Relaxed crystal structures

TaSe2 (P63mc), relaxed in r2SCAN+rVV10:
{"group": "P6_3mc", "cell": {"a": 3.455, "c": 25.884}, "sites": [["Ta", "2b", "1/3", "2/3", 0], ["Ta", "2b", "1/3", "2/3", 0.2492], ["Se", "2a", 0, 0, 0.0642], ["Se", "2a", 0, 0, 0.4356], ["Se", "2b", "1/3", "2/3", 0.685], ["Se", "2b", "1/3", "2/3", 0.8136]]}

TiTa2S9 (P21/m), relaxed in r2SCAN+rVV10:
{"group": "P2_1/m", "cell": {"a": 14.961, "b": 3.368, "c": 8.762, "beta": 97.87}, "sites": [["Ta", "2e", 0.1027, 0.25, 0.6692], ["Ta", "2e", 0.4245, 0.25, 0.6693], ["Ti", "2e", 0.7633, 0.25, 0.6654], ["S", "2e", 0.2536, 0.25, 0.544], ["S", "2e", 0.5879, 0.25, 0.5475], ["S", "2e", 0.9198, 0.25, 0.5475], ["S", "2e", 0.1534, 0.25, 0.1682], ["S", "2e", 0.4805, 0.25, 0.1834], ["S", "2e", 0.7985, 0.25, 0.1744], ["S", "2e", 0.2932, 0.25, 0.1682], ["S", "2e", 0.6485, 0.25, 0.1727], ["S", "2e", 0.9689, 0.25, 0.1834]]}

TaMoS (P4/nmm), relaxed in r2SCAN+rVV10:
{"group": "P4/nmm", "origin": 2, "cell": {"a": 3.263, "c": 9.302}, "sites": [["Mo", "2c", 0.25, 0.25, 0.0771], ["Ta", "2c", 0.25, 0.25, 0.7478], ["S", "2c", 0.25, 0.25, 0.3612]]}

CsTa8Ru4S2 (Cmcm), relaxed in r2SCAN+rVV10:
{"group": "Cmcm", "cell": {"a": 4.335, "b": 64.566, "c": 4.338}, "sites": [["Cs", "4c", 0, 0.2118, 0.25], ["S", "4c", 0, 0.8292, 0.25], ["S", "4c", 0, 0.6708, 0.25], ["Ta", "4c", 0, 0.1504, 0.25], ["Ta", "4c", 0, 0.3489, 0.25], ["Ta", "4c", 0, 0.8828, 0.25], ["Ta", "4c", 0, 0.6172, 0.25], ["Ru", "4c", 0, 0.0928, 0.25], ["Ru", "4c", 0, 0.4073, 0.25], ["Ta", "4c", 0, 0.9339, 0.25], ["Ta", "4c", 0, 0.5661, 0.25], ["Ru", "4c", 0, 0.0392, 0.25], ["Ru", "4c", 0, 0.4607, 0.25], ["Ta", "4c", 0, 0.9854, 0.25], ["Ta", "4c", 0, 0.5146, 0.25]]}

Ta4TeS7 (P63mc), relaxed in r2SCAN+rVV10:
{"group": "P6_3mc", "cell": {"a": 6.74, "c": 12.695}, "sites": [["Ta", "2a", 0, 0, 0.25], ["Ta", "6c", 0.5084, 0.4916, 0.2485], ["Te", "2b", "1/3", "2/3", 0.3987], ["S", "6c", 0.834, 0.166, 0.372], ["S", "2b", "1/3", "2/3", 0.1364], ["S", "6c", 0.8365, 0.1635, 0.1265]]}

Ta4TeS7 (P3m1), relaxed in r2SCAN+rVV10:
{"group": "P3m1", "cell": {"a": 6.797, "c": 6.21}, "sites": [["Ta", "1a", 0, 0, 0.5], ["Ta", "3d", 0.5039, 0.4961, 0.4973], ["Te", "1b", "1/3", "2/3", 0.8076], ["S", "3d", 0.8343, 0.1657, 0.7418], ["S", "1c", "2/3", "1/3", 0.2484], ["S", "3d", 0.1669, 0.8331, 0.2594]]}

Ta7TeS13 (R3), relaxed in r2SCAN+rVV10:
{"group": "R3", "cell": {"a": 8.855, "c": 18.917}, "sites": [["Te", "3a", 0, 0, 0.104], ["S", "3a", 0, 0, 0.923], ["Ta", "3a", 0, 0, 0.6652], ["Ta", "9b", 0.2445, 0.0497, 0.0005], ["Ta", "9b", 0.5241, 0.9048, 0.0002], ["S", "9b", 0.2881, 0.8562, 0.0826], ["S", "9b", 0.7111, 0.1439, 0.0821], ["S", "9b", 0.2861, 0.858, 0.9187], ["S", "9b", 0.7136, 0.1414, 0.9175]]}
